W3Ru4Ti (I4/mmm)

W3Ru4Ti was modelled from Nb3Ru4Cu (I4/mmm; itself a constructed crystal) by replacing Cu by Ti, then replacing Nb by W.

Method
We optimised the atoms and lattice with plane-wave r2SCAN in our DFT code, keeping the symmetry. For comparison we relaxed it with the hybrid HSE06 (our DFT code), PBEsol (our DFT code) and the machine-learned potential PET-OMat-S.

Computing times, on virtual CPUs of a shared AMD EPYC server
Method | k-points | One run
r2SCAN (our DFT code) | 9×9×9 | 73 s on 1 CPU
r2SCAN (VASP) | 9×9×9 | not given
PBEsol (our DFT code) | 9×9×9 | 52 s on 1 CPU
OFR2 (VASP) | 9×9×9 | not given
r2SCAN+rVV10+SOC (our DFT code) | 9×9×9 | 68 s on 2 CPUs
HISS (our DFT code) | 7×7×7 | 30 s on 6 CPUs
HSE06 (our DFT code) | 7×7×7 | 31 s on 6 CPUs
PET-OMat-S | n/a | under 1 s on 1 CPU
One run is the wall time to compute the 8-atom cell from scratch, at fixed geometry with those k-points, plus any analysis of its bands, orbitals and charges, which differs between methods.

A machine-learned potential finds that this structure, once disturbed, distorts and gains at least 28 meV per atom. HSE06 tends to make a metal's bands too wide and its moments too large, so a GGA is often nearer to measurement. The density of states is a broadened average over interpolated bands, and can be 20% or more from the value at the Fermi level itself.

Structure
data_W3Ru4Ti
_symmetry_space_group_name_H-M 'I4/mmm'
_symmetry_Int_Tables_number 139
_cell_length_a 4.135
_cell_length_b 4.135
_cell_length_c 13.828
_cell_angle_alpha 90
_cell_angle_beta 90
_cell_angle_gamma 90
loop_
_atom_site_label
_atom_site_fract_x
_atom_site_fract_y
_atom_site_fract_z
Ti1 0 0 0.5
W1 0 0 0
W2 0 0 0.2529
Ru1 0 0.5 0.1139

Properties
Property | r2SCAN | HSE06 | PBEsol | PET-OMat-S
Formation energy (eV/atom) | −0.051 | −0.118 | −0.035 | −0.034
Volume per atom (Å³) | 14.78 | 14.64 | 14.54 | 15.01
Bulk modulus (GPa) | 291 | 305 | 298 | 265
Density of states at E_F (states/eV per atom) | 0.57 | 0.33 | 0.85 | n/a
Shear modulus (GPa) | 106 | 128 | 93 | 81
Debye temperature from elasticity (K) | 373 | 408 | 350 | 328

It has no band gap in r2SCAN, and the states at the Fermi level are mainly Ru d and W d. It has none in HISS or HSE06 either.

Stability
At 0 K, PBEsol finds no imaginary vibration at the zone centre, though PET-OMat-S finds it unstable, with imaginary vibration in a supercell of 32 atoms (down to 49i cm⁻¹).